Relaxed structures from a DFT study of an adlayer of cod on Al-terminated θ-CuAl2(001)

They can include metastable forms and reference structures, such as a clean host or a free molecule. Learned potentials proposed many of the starting structures, and made any amorphous part.

A slab (Al64C48Cu24H72), relaxed in rev-vdW-DF2 with the first 48 atoms held:
208
Lattice="12.0884 0 0 0 12.0884 0 0 0 27.5" pbc="T T F"
Al 3.979 0.957 6
Al 10.023 0.957 6
Al 0.957 2.065 6
Al 7.001 2.065 6
Al 5.088 3.979 6
Al 11.132 3.979 6
Al 2.065 5.088 6
Al 8.11 5.088 6
Al 3.979 7.001 6
Al 10.023 7.001 6
Al 0.957 8.11 6
Al 7.001 8.11 6
Al 5.088 10.023 6
Al 11.132 10.023 6
Al 2.065 11.132 6
Al 8.11 11.132 6
Cu 0 0 7.218
Cu 6.044 0 7.218
Cu 3.022 3.022 7.218
Cu 9.066 3.022 7.218
Cu 0 6.044 7.218
Cu 6.044 6.044 7.218
Cu 3.022 9.066 7.218
Cu 9.066 9.066 7.218
Al 2.065 0.957 8.435
Al 8.11 0.957 8.435
Al 5.088 2.065 8.435
Al 11.132 2.065 8.435
Al 0.957 3.979 8.435
Al 7.001 3.979 8.435
Al 3.979 5.088 8.435
Al 10.023 5.088 8.435
Al 2.065 7.001 8.435
Al 8.11 7.001 8.435
Al 5.088 8.11 8.435
Al 11.132 8.11 8.435
Al 0.957 10.023 8.435
Al 7.001 10.023 8.435
Al 3.979 11.132 8.435
Al 10.023 11.132 8.435
Cu 0 0 9.653
Cu 6.044 0 9.653
Cu 3.022 3.022 9.653
Cu 9.066 3.022 9.653
Cu 0 6.044 9.653
Cu 6.044 6.044 9.653
Cu 3.022 9.066 9.653
Cu 9.066 9.066 9.653
Al 3.961 6.989 10.744
Al 9.987 6.996 10.703
Al 5.142 3.958 10.788
Al 11.196 3.953 10.79
Al 2.088 5.086 10.792
Al 8.125 5.094 10.769
Al 5.105 10.043 10.802
Al 11.123 10.051 10.845
Al 4.009 0.93 10.94
Al 10.046 0.945 10.854
Al 0.981 2.042 10.87
Al 7.023 2.061 10.874
Al 0.949 8.151 10.881
Al 7.013 8.158 10.883
Al 2.062 11.137 10.943
Al 8.105 11.146 10.889
Cu 3.043 3.007 12.103
Cu 9.084 3.053 12.075
Cu 0.126 6.04 12.094
Cu 6.174 6.073 12.092
Cu 3.006 9.094 12.088
Cu 9.016 9.154 12.129
Cu 6.125 0.021 12.218
Cu 0.018 12.057 12.214
Al 4.013 5.208 12.923
Al 10.03 5.315 12.895
Al 11.256 2.263 13.036
Al 11.059 8.039 12.967
Al 5.09 8.112 12.966
Al 8.342 0.848 13.086
Al 5.273 2.34 13.092
Al 2.124 0.94 13.178
Al 2.2 7.074 13.311
Al 1.446 4.368 13.431
Al 7.571 4.452 13.419
Al 1.016 9.772 13.44
Al 4.372 10.786 13.376
Al 8.203 7.2 13.454
Al 10.478 10.694 13.54
Al 7.047 9.913 13.567
C 11.462 3.071 14.923
H 5.923 5.219 14.872
C 9.036 0.488 14.997
H 9.268 3.075 15.048
C 5.582 3.157 14.993
C 2.697 0.431 15.08
H 9.822 1.253 15.063
H 3.42 3.054 15.141
C 6.545 4.333 15.128
C 0.474 4.113 15.185
C 3.706 11.368 15.187
H 12.061 5.095 15.3
C 1.825 7.436 15.262
C 1.107 8.767 15.342
C 9.753 11.275 15.341
H 6.929 0.621 15.374
H 3.244 1.336 15.37
H 11.758 2.13 15.415
H 10.033 4.608 15.394
H 1.085 6.637 15.442
C 7.828 7.707 15.392
H 11.361 7.695 15.394
H 6.022 2.267 15.455
H 7.074 6.919 15.531
H 5.302 7.885 15.473
C 7.079 9.032 15.505
H 3.172 10.453 15.498
H 9.027 10.474 15.532
H 0.755 11.709 15.457
C 10.141 3.517 15.555
C 4.267 3.47 15.703
H 4.102 4.561 15.666
H 11.16 9.364 15.841
C 7.856 0.914 15.892
H 7.844 2.014 15.921
H 3.669 6.472 15.916
H 1.687 9.477 15.949
H 5.755 11.222 15.931
C 1.472 0.28 15.976
H 0.959 1.247 16.049
C 11.842 8.521 15.962
H 5.003 9.52 15.997
H 9.6 6.679 16.137
C 5.722 8.706 16.088
H 4.988 0.676 16.175
H 1.94 2.939 16.151
C 2.972 7.268 16.243
H 3.539 8.2 16.23
H 7.609 9.718 16.181
C 4.8 11.685 16.218
C 1.361 3.834 16.389
H 8.285 4.699 16.39
C 8.946 7.527 16.416
H 9.569 8.424 16.357
H 11.594 10.897 16.43
H 2.093 4.649 16.477
C 7.197 4.669 16.497
H 10.967 0.414 16.622
C 10.665 11.446 16.569
H 6.918 5.705 16.696
C 10.047 3.216 17.069
C 4.198 2.993 17.177
C 7.65 0.365 17.33
H 4.946 2.2 17.312
H 10.612 2.295 17.274
H 9.014 2.97 17.32
H 1.998 10.765 17.328
H 7.631 11.352 17.271
H 3.243 2.499 17.368
H 12.012 6.957 17.444
C 1.628 11.798 17.408
H 5.942 7.106 17.546
C 11.882 8.05 17.451
H 6.629 0.668 17.604
H 6.756 2.841 17.628
C 5.733 8.187 17.564
H 1.805 6.187 17.72
C 2.573 6.975 17.713
H 3.947 10.326 17.679
C 4.513 11.273 17.691
H 0.362 2.519 17.788
C 0.77 3.545 17.796
C 6.872 3.919 17.812
H 9.299 10.295 17.811
H 0.617 11.725 17.831
C 8.577 7.318 17.916
H 10.899 8.245 17.891
C 10.522 4.317 17.961
H 7.913 6.449 18.011
H 4.717 8.289 17.961
C 10.117 11.018 17.958
C 4.431 4.043 18.211
H 3.452 6.561 18.227
H 5.473 11.051 18.167
C 11.806 4.474 18.3
H 9.772 5.013 18.343
C 0.833 8.658 18.339
C 2.48 0.438 18.394
H 9.504 7.033 18.434
C 3.784 0.184 18.535
C 8.544 0.771 18.46
H 1.619 3.524 18.498
H 7.741 4.03 18.48
C 5.665 4.457 18.515
C 2.072 8.169 18.466
C 6.682 8.839 18.522
H 10.902 10.482 18.509
H 3.566 4.471 18.723
C 7.957 8.46 18.664
C 9.644 0.085 18.784
H 0.558 9.541 18.923
H 2.002 1.188 19.032
H 0.011 5.292 18.966
H 8.252 1.638 19.059
H 2.768 8.67 19.148
H 6.305 9.64 19.161
H 4.366 0.745 19.275
H 5.818 5.233 19.273
H 8.573 8.967 19.413
H 10.257 0.403 19.633

A slab (Al64C56Cu24H84), relaxed in rev-vdW-DF2 with the first 48 atoms held:
228
Lattice="12.0884 0 0 0 12.0884 0 0 0 27.5" pbc="T T F"
Al 3.979 0.957 6
Al 10.023 0.957 6
Al 0.957 2.065 6
Al 7.001 2.065 6
Al 5.088 3.979 6
Al 11.132 3.979 6
Al 2.065 5.088 6
Al 8.11 5.088 6
Al 3.979 7.001 6
Al 10.023 7.001 6
Al 0.957 8.11 6
Al 7.001 8.11 6
Al 5.088 10.023 6
Al 11.132 10.023 6
Al 2.065 11.132 6
Al 8.11 11.132 6
Cu 0 0 7.218
Cu 6.044 0 7.218
Cu 3.022 3.022 7.218
Cu 9.066 3.022 7.218
Cu 0 6.044 7.218
Cu 6.044 6.044 7.218
Cu 3.022 9.066 7.218
Cu 9.066 9.066 7.218
Al 2.065 0.957 8.435
Al 8.11 0.957 8.435
Al 5.088 2.065 8.435
Al 11.132 2.065 8.435
Al 0.957 3.979 8.435
Al 7.001 3.979 8.435
Al 3.979 5.088 8.435
Al 10.023 5.088 8.435
Al 2.065 7.001 8.435
Al 8.11 7.001 8.435
Al 5.088 8.11 8.435
Al 11.132 8.11 8.435
Al 0.957 10.023 8.435
Al 7.001 10.023 8.435
Al 3.979 11.132 8.435
Al 10.023 11.132 8.435
Cu 0 0 9.653
Cu 6.044 0 9.653
Cu 3.022 3.022 9.653
Cu 9.066 3.022 9.653
Cu 0 6.044 9.653
Cu 6.044 6.044 9.653
Cu 3.022 9.066 9.653
Cu 9.066 9.066 9.653
Al 9.907 0.877 10.705
Al 11.173 3.972 10.745
Al 2.156 5.168 10.738
Al 9.979 6.994 10.733
Al 6.963 2.059 10.789
Al 8.047 5.095 10.803
Al 4.008 7.074 10.818
Al 11.22 9.958 10.76
Al 4.026 1.009 10.924
Al 1.047 2.04 10.865
Al 5.097 3.979 10.924
Al 1.019 8.057 10.907
Al 6.958 8.095 10.918
Al 8.001 11.071 10.915
Al 2.111 11.152 10.868
Al 4.993 10.055 11.013
Cu 0.095 0.011 12.118
Cu 9.023 3.024 12.052
Cu 3.072 3.071 12.1
Cu 0.019 6.073 12.078
Cu 9.011 8.982 12.115
Cu 5.982 6.046 12.154
Cu 2.871 9.14 12.249
Cu 5.983 12.072 12.224
Al 11.143 2.161 12.794
Al 9.998 11.232 12.802
Al 9.881 5.285 12.853
Al 0.951 4.044 12.973
Al 11.21 8.249 12.991
Al 6.902 9.831 13.224
Al 7.105 4.102 13.288
Al 1.989 1.23 13.426
Al 7.629 1.411 13.369
Al 3.854 5.015 13.428
Al 4.473 7.674 13.398
Al 3.941 11.336 13.469
Al 1.755 7.023 13.718
Al 1.313 10.529 13.699
Al 4.939 2.268 13.808
Al 7.914 6.734 13.823
C 12.053 2.951 14.596
C 9.425 11.613 14.647
H 11.38 2.047 14.7
H 8.831 10.687 14.736
H 2.077 3.186 14.842
H 11.312 4.956 14.866
C 8.545 0.693 15.002
C 1.318 2.396 15.012
C 11.715 8.413 14.986
H 6.15 7.275 15.114
H 9.739 7.625 15.059
C 5.42 8.105 15.112
C 6.255 9.374 15.146
H 8.94 3.134 15.213
C 7.481 4.64 15.237
H 0.128 9.356 15.233
H 11.356 10.811 15.172
H 9.227 1.482 15.339
H 12.054 6.357 15.28
H 5.604 10.245 15.276
C 4.163 4.439 15.386
C 0.534 7.285 15.412
H 9.811 9.315 15.393
H 11.166 0.398 15.5
H 10.3 3.731 15.516
C 11.344 4.02 15.46
H 6.425 4.621 15.496
C 3.383 10.978 15.484
H 5.051 5.063 15.562
C 10.328 8.383 15.609
H 3.655 9.918 15.577
C 1.872 11.039 15.642
C 10.628 11.536 15.557
H 1.506 12.074 15.616
C 7.993 5.964 15.749
H 6.546 0.892 15.769
H 7.425 2.61 15.831
C 4.433 3.001 15.762
H 2.84 6.022 15.76
H 3.471 2.506 15.904
C 8.13 3.439 15.882
H 9.091 5.91 15.851
H 3.419 7.908 15.871
H 7.226 11.423 15.947
H 4.215 0.77 16.002
H 8.167 9.931 15.957
C 7.479 0.383 16.065
H 2.171 4.467 16.138
C 3.081 5.063 16.226
H 7.722 8.312 16.229
C 4.446 7.792 16.26
C 7.318 9.32 16.251
H 5.263 11.521 16.31
C 4.225 11.845 16.421
H 11.291 1.856 16.508
C 1.369 2.075 16.512
H 4.568 6.73 16.462
H 2.113 1.295 16.705
H 0.73 4.844 16.812
C 1.164 7.309 16.823
H 1.942 8.063 16.811
H 6.184 3.376 16.927
C 11.777 4.511 16.867
H 1.7 6.379 16.862
H 0.522 9.802 16.857
H 9.461 10.424 16.93
H 5.611 1.733 16.968
C 5.286 2.767 17.017
H 1.763 2.943 17.049
H 11.223 5.452 16.959
C 1.459 10.354 16.96
C 10.303 11.115 17
C 7.324 6.243 17.115
H 10.545 6.92 17.112
H 6.844 7.217 17.145
C 10.137 7.937 17.071
H 2.217 9.587 17.105
C 0.049 1.683 17.183
H 9.45 4.407 17.24
H 6.478 5.545 17.212
H 9.059 7.824 17.181
C 8.78 3.543 17.287
H 11.134 10.498 17.336
H 0.023 0.62 17.392
H 9.432 2.661 17.373
H 4.505 9.609 17.397
C 7.63 0.732 17.557
C 4.429 8.536 17.603
H 6.228 10.571 17.644
H 7.354 1.779 17.658
C 3.427 5.283 17.739
C 7.005 9.797 17.714
H 4.521 5.262 17.849
C 4.016 0.011 17.964
H 3.119 6.289 18.045
H 3.424 8.395 18.025
H 6.815 0.221 18.099
H 3.247 0.791 18.06
H 7.902 10.309 18.087
C 9.999 12.031 18.138
H 1.496 0.088 18.223
C 11.612 3.805 18.19
H 9.227 6.042 18.203
H 4.948 0.5 18.262
C 0.601 7.309 18.288
C 10.608 8.642 18.302
C 1.395 11.094 18.34
C 8.854 0.573 18.384
C 11.84 2.51 18.39
C 8.154 6.091 18.427
C 4.879 2.991 18.531
H 0.131 6.332 18.486
C 8.034 3.666 18.587
C 2.808 4.282 18.652
C 5.394 8.199 18.69
C 6.569 8.827 18.765
H 9.927 9.334 18.804
H 0.416 10.909 18.801
H 5.423 3.89 18.856
H 1.518 7.29 18.905
C 11.78 8.346 18.862
H 10.758 12.087 18.924
C 3.465 3.165 18.977
H 1.789 4.452 19.006
H 11.35 4.454 19.034
C 3.736 11.068 19.014
H 5.343 2.173 19.103
H 7.764 2.769 19.141
H 8.022 6.97 19.063
C 7.795 4.848 19.161
H 8.789 1.094 19.347
C 2.491 10.644 19.25
H 11.774 2.064 19.386
H 5.095 7.472 19.453
H 2.998 2.407 19.614
H 7.242 8.657 19.61
H 4.571 10.703 19.618
H 12.066 8.805 19.813
H 2.28 9.922 20.046
H 7.317 4.909 20.143

A slab (Al64C56Cu24H84), relaxed in rev-vdW-DF2 with the first 48 atoms held:
228
Lattice="12.0884 0 0 0 12.0884 0 0 0 27.5" pbc="T T F"
Al 3.979 0.957 6
Al 10.023 0.957 6
Al 0.957 2.065 6
Al 7.001 2.065 6
Al 5.088 3.979 6
Al 11.132 3.979 6
Al 2.065 5.088 6
Al 8.11 5.088 6
Al 3.979 7.001 6
Al 10.023 7.001 6
Al 0.957 8.11 6
Al 7.001 8.11 6
Al 5.088 10.023 6
Al 11.132 10.023 6
Al 2.065 11.132 6
Al 8.11 11.132 6
Cu 0 0 7.218
Cu 6.044 0 7.218
Cu 3.022 3.022 7.218
Cu 9.066 3.022 7.218
Cu 0 6.044 7.218
Cu 6.044 6.044 7.218
Cu 3.022 9.066 7.218
Cu 9.066 9.066 7.218
Al 2.065 0.957 8.435
Al 8.11 0.957 8.435
Al 5.088 2.065 8.435
Al 11.132 2.065 8.435
Al 0.957 3.979 8.435
Al 7.001 3.979 8.435
Al 3.979 5.088 8.435
Al 10.023 5.088 8.435
Al 2.065 7.001 8.435
Al 8.11 7.001 8.435
Al 5.088 8.11 8.435
Al 11.132 8.11 8.435
Al 0.957 10.023 8.435
Al 7.001 10.023 8.435
Al 3.979 11.132 8.435
Al 10.023 11.132 8.435
Cu 0 0 9.653
Cu 6.044 0 9.653
Cu 3.022 3.022 9.653
Cu 9.066 3.022 9.653
Cu 0 6.044 9.653
Cu 6.044 6.044 9.653
Cu 3.022 9.066 9.653
Cu 9.066 9.066 9.653
Al 9.92 0.878 10.731
Al 9.965 6.977 10.739
Al 11.224 9.971 10.711
Al 6.959 2.066 10.774
Al 11.178 3.956 10.754
Al 8.046 5.079 10.809
Al 2.139 5.155 10.753
Al 3.996 7.049 10.805
Al 4.009 1.009 10.928
Al 1.042 2.032 10.889
Al 5.074 3.962 10.933
Al 1.024 8.059 10.879
Al 6.935 8.084 10.935
Al 7.995 11.075 10.907
Al 2.108 11.15 10.882
Al 4.993 10.048 11.018
Cu 9.051 2.997 12.041
Cu 3.041 3.063 12.127
Cu 5.975 6.001 12.141
Cu 0.002 6.084 12.071
Cu 8.975 8.958 12.103
Cu 0.074 12.085 12.133
Cu 2.883 9.122 12.233
Cu 5.956 12.07 12.219
Al 9.99 11.174 12.796
Al 11.152 2.163 12.885
Al 9.897 5.251 12.871
Al 11.252 8.343 12.884
Al 0.929 4.065 13.019
Al 7.645 1.368 13.317
Al 7.121 4.051 13.27
Al 4.55 7.702 13.35
Al 6.927 9.883 13.251
Al 1.942 1.165 13.442
Al 3.868 5.025 13.448
Al 3.929 11.318 13.488
Al 1.796 7.059 13.636
Al 4.941 2.219 13.744
Al 1.309 10.438 13.705
Al 7.874 6.707 13.758
C 9.429 11.566 14.64
C 0.009 2.963 14.749
H 9.785 7.632 14.811
H 8.82 10.654 14.759
C 8.564 0.665 14.946
H 11.269 2.217 14.907
H 2.106 3.03 14.882
C 11.724 8.516 14.878
C 1.321 2.27 15.068
H 9.296 3.315 15.139
H 11.95 6.495 15.082
H 6.218 7.331 15.085
C 5.476 8.148 15.075
H 9.255 1.464 15.234
C 7.579 4.571 15.205
H 0.078 9.45 15.227
C 6.291 9.426 15.172
H 11.412 10.887 15.157
H 0.347 4.968 15.273
C 0.511 7.36 15.272
H 9.748 9.291 15.3
H 5.628 10.287 15.307
C 4.238 4.447 15.395
H 10.759 4.535 15.394
C 10.317 8.376 15.439
H 11.081 0.434 15.539
H 6.549 4.402 15.521
C 3.395 10.942 15.51
C 11.77 4.178 15.649
H 5.132 5.059 15.582
H 3.725 9.901 15.596
C 10.625 11.53 15.563
H 6.593 0.959 15.733
C 4.499 2.99 15.701
C 7.954 5.948 15.686
C 1.883 10.916 15.654
H 1.467 11.931 15.67
H 7.848 2.567 15.755
C 8.431 3.482 15.806
H 2.82 5.965 15.769
H 9.05 5.965 15.789
H 3.461 7.961 15.774
H 3.528 2.522 15.886
H 7.204 11.461 15.922
C 7.503 0.412 16.025
H 4.069 0.779 16.044
H 8.181 9.967 16.045
H 2.249 4.368 16.141
C 3.119 5.023 16.237
C 4.474 7.793 16.182
H 4.557 6.719 16.33
H 7.709 8.35 16.328
C 7.319 9.364 16.314
H 5.245 11.628 16.307
C 4.184 11.858 16.449
H 11.355 1.787 16.622
C 1.428 1.927 16.564
H 2.103 7.675 16.644
H 2.169 1.139 16.711
H 6.391 3.075 16.717
H 1.345 6.152 16.701
C 1.125 7.207 16.694
H 10.647 6.806 16.812
C 10.153 7.788 16.842
H 0.529 9.647 16.823
H 5.51 1.599 16.922
C 5.394 2.675 16.898
H 9.091 7.579 16.909
C 1.488 10.158 16.936
H 9.534 10.308 16.915
C 7.267 6.205 17.048
H 2.215 9.354 17.026
C 10.338 11.042 16.992
H 1.847 2.785 17.103
H 6.448 5.477 17.141
H 6.757 7.166 17.074
C 9.058 3.624 17.216
C 11.985 4.378 17.208
H 9.662 4.537 17.183
C 0.124 1.522 17.254
H 9.761 2.781 17.289
H 0.961 4.617 17.322
H 11.199 10.458 17.31
H 0.065 0.444 17.366
H 11.484 5.34 17.374
H 4.503 9.563 17.382
C 7.682 0.77 17.51
H 7.51 1.843 17.597
C 4.45 8.483 17.553
H 6.181 10.608 17.689
C 3.404 5.294 17.751
C 6.968 9.845 17.765
H 4.485 5.458 17.871
H 6.814 0.35 18.048
H 2.927 6.236 18.038
H 3.447 8.309 17.965
C 3.991 12.073 18.008
H 3.177 0.712 18.134
C 10.505 8.443 18.135
H 9.172 6.167 18.153
C 0.712 7.439 18.21
H 7.852 10.364 18.157
H 1.476 11.946 18.233
C 9.993 11.916 18.151
H 4.894 0.527 18.314
C 1.438 10.859 18.338
C 8.867 0.503 18.367
C 5.114 3.094 18.38
C 11.729 3.551 18.443
C 8.099 6.092 18.36
C 11.958 2.244 18.535
C 8.304 3.667 18.516
H 5.575 4.081 18.53
C 5.408 8.144 18.644
H 9.729 9.02 18.644
C 2.961 4.219 18.691
H 0.624 6.436 18.672
H 1.621 7.849 18.682
C 11.665 8.237 18.753
C 6.542 8.835 18.781
H 0.477 10.62 18.815
C 3.736 3.161 18.945
H 5.725 2.412 18.994
H 7.864 6.936 19.014
C 3.777 10.997 19.029
H 10.708 11.898 18.979
H 8.195 2.751 19.09
C 7.896 4.806 19.077
H 1.979 4.298 19.163
C 2.567 10.468 19.234
H 11.48 4.142 19.332
H 8.78 0.969 19.356
H 5.126 7.376 19.372
H 11.889 1.715 19.488
H 3.389 2.375 19.622
H 7.197 8.671 19.642
H 4.628 10.68 19.636
H 11.814 8.64 19.761
H 2.41 9.715 20.013
H 7.418 4.8 20.062

A slab (Al64C56Cu24H84), relaxed in rev-vdW-DF2 with the first 48 atoms held:
228
Lattice="12.0884 0 0 0 12.0884 0 0 0 27.5" pbc="T T F"
Al 3.979 0.957 6
Al 10.023 0.957 6
Al 0.957 2.065 6
Al 7.001 2.065 6
Al 5.088 3.979 6
Al 11.132 3.979 6
Al 2.065 5.088 6
Al 8.11 5.088 6
Al 3.979 7.001 6
Al 10.023 7.001 6
Al 0.957 8.11 6
Al 7.001 8.11 6
Al 5.088 10.023 6
Al 11.132 10.023 6
Al 2.065 11.132 6
Al 8.11 11.132 6
Cu 0 0 7.218
Cu 6.044 0 7.218
Cu 3.022 3.022 7.218
Cu 9.066 3.022 7.218
Cu 0 6.044 7.218
Cu 6.044 6.044 7.218
Cu 3.022 9.066 7.218
Cu 9.066 9.066 7.218
Al 2.065 0.957 8.435
Al 8.11 0.957 8.435
Al 5.088 2.065 8.435
Al 11.132 2.065 8.435
Al 0.957 3.979 8.435
Al 7.001 3.979 8.435
Al 3.979 5.088 8.435
Al 10.023 5.088 8.435
Al 2.065 7.001 8.435
Al 8.11 7.001 8.435
Al 5.088 8.11 8.435
Al 11.132 8.11 8.435
Al 0.957 10.023 8.435
Al 7.001 10.023 8.435
Al 3.979 11.132 8.435
Al 10.023 11.132 8.435
Cu 0 0 9.653
Cu 6.044 0 9.653
Cu 3.022 3.022 9.653
Cu 9.066 3.022 9.653
Cu 0 6.044 9.653
Cu 6.044 6.044 9.653
Cu 3.022 9.066 9.653
Cu 9.066 9.066 9.653
Al 9.918 0.847 10.747
Al 11.22 3.949 10.74
Al 9.975 6.982 10.728
Al 11.196 9.954 10.745
Al 6.955 2.092 10.768
Al 2.079 5.096 10.809
Al 8.062 5.098 10.823
Al 3.942 6.989 10.768
Al 4.017 1.045 10.935
Al 1.06 2.06 10.875
Al 5.069 3.969 10.931
Al 1.007 8.083 10.88
Al 6.909 8.105 10.933
Al 8.018 11.081 10.934
Al 2.126 11.17 10.855
Al 4.995 10.077 11.036
Cu 9.102 3.023 12.01
Cu 5.979 5.99 12.111
Cu 0.042 6.083 12.052
Cu 8.954 8.956 12.127
Cu 0.076 12.049 12.127
Cu 5.969 0.042 12.219
Cu 3.056 3.096 12.173
Cu 2.879 9.149 12.221
Al 11.188 2.124 12.793
Al 9.982 5.229 12.868
Al 10.097 11.047 12.948
Al 11.143 8.183 12.978
Al 7.83 1.272 13.218
Al 4.752 7.877 13.187
Al 7.2 4.048 13.268
Al 6.997 10.039 13.289
Al 1.212 4.441 13.413
Al 1.788 1.315 13.504
Al 4.006 5.062 13.503
Al 7.93 6.874 13.5
Al 3.904 11.485 13.46
Al 1.906 7.171 13.617
Al 5.087 2.226 13.726
Al 1.345 10.51 13.677
H 11.611 3.063 14.653
C 9.564 11.472 14.806
C 8.816 0.687 14.882
C 11.718 8.404 14.924
H 9.619 1.444 14.95
H 2.479 2.872 14.991
H 9.221 2.974 15.045
H 6.307 7.566 14.99
H 9.625 7.863 14.99
C 5.557 8.365 14.969
H 8.892 10.618 14.958
C 0.476 3.508 15.086
C 7.8 4.599 15.133
H 0.113 6.387 15.051
H 0.084 9.386 15.107
C 1.512 2.396 15.222
C 6.327 9.653 15.18
H 5.637 10.499 15.236
C 0.632 7.338 15.274
C 4.471 4.442 15.421
H 9.889 4.535 15.371
C 7.937 6.078 15.422
H 3.471 8.277 15.512
H 3.751 10.032 15.505
H 11.521 10.837 15.486
C 3.4 11.065 15.489
C 9.038 3.881 15.625
H 5.388 5.019 15.597
H 9.009 6.226 15.598
C 1.889 10.989 15.627
H 1.424 11.983 15.642
H 6.878 0.382 15.701
C 4.708 2.974 15.704
H 6.918 4.214 15.651
C 10.369 8.336 15.655
H 11.114 0.392 15.804
H 7.501 1.985 15.818
H 2.929 5.854 15.849
H 9.986 9.343 15.785
C 10.696 11.469 15.822
H 3.731 2.519 15.866
C 7.79 0.941 15.979
H 11.618 5.174 16.048
H 4.407 6.891 15.986
C 4.446 7.98 15.952
H 4.13 0.857 16.124
H 8.093 8.975 16.208
H 7.816 10.683 16.227
H 2.562 4.24 16.327
C 3.369 4.973 16.32
H 5.277 11.672 16.297
C 11.972 4.189 16.371
C 7.312 9.727 16.357
H 6.109 6.517 16.478
C 4.221 11.918 16.47
H 11.063 3.647 16.574
H 2.317 7.466 16.583
H 2.321 1.046 16.697
C 1.645 1.897 16.651
H 1.344 6.079 16.731
C 7.185 6.508 16.668
C 1.28 7.157 16.69
H 11.576 1.901 16.775
H 6.544 3.022 16.77
H 0.481 9.767 16.759
H 5.681 1.538 16.881
C 5.548 2.612 16.924
H 10.842 6.609 16.851
H 7.422 7.535 16.927
H 2.144 9.322 16.86
C 1.486 10.185 16.866
C 10.29 7.55 16.971
C 9.084 3.488 17.128
H 9.251 7.246 17.089
H 9.74 2.612 17.226
H 9.39 10.466 17.218
H 2.148 2.672 17.251
H 4.589 9.643 17.272
C 10.323 11.034 17.269
H 0.206 0.452 17.366
C 0.339 1.528 17.353
H 8.093 3.105 17.391
C 4.425 8.566 17.375
C 7.919 0.718 17.528
H 6.974 4.64 17.626
H 11.064 10.31 17.611
H 3.399 8.473 17.74
H 7.51 11.821 17.727
C 0.478 4.416 17.785
H 1.534 4.68 17.752
C 3.769 5.344 17.785
H 4.86 5.45 17.811
C 7.321 5.633 17.922
C 6.956 9.784 17.883
H 7.188 1.395 17.975
H 3.356 6.331 18.013
H 6.205 10.58 18.012
C 4.099 12.064 18.048
H 12.065 5.327 18.141
H 3.346 0.754 18.245
C 9.454 4.478 18.193
C 1.013 7.571 18.189
H 1.595 11.913 18.22
H 5.058 0.428 18.328
C 10.652 8.166 18.279
C 1.524 10.827 18.301
C 10.172 12.071 18.327
C 9.139 0.822 18.39
C 5.286 2.94 18.444
H 7.871 10.152 18.376
C 5.3 8.062 18.467
H 1.785 8.303 18.461
C 8.645 5.469 18.566
C 0.282 2.097 18.735
H 5.909 3.808 18.696
H 10.382 4.313 18.732
H 6.607 6.015 18.662
C 6.49 8.615 18.685
H 1.32 6.688 18.782
C 11.864 8.097 18.822
H 0.566 10.611 18.796
C 0.328 3.416 18.895
C 3.343 4.393 18.863
H 9.843 8.63 18.853
H 5.748 2.111 19.003
C 3.854 10.961 19.033
H 10.947 0.046 19.09
C 3.967 3.233 19.08
H 4.93 7.268 19.119
H 9.111 1.565 19.194
C 2.648 10.412 19.192
H 8.938 6.148 19.373
H 2.482 4.651 19.48
H 7.132 8.263 19.499
H 0.238 1.437 19.606
H 4.685 10.641 19.667
H 3.589 2.547 19.844
H 12.014 8.49 19.836
H 0.316 3.842 19.905
H 2.485 9.655 19.966
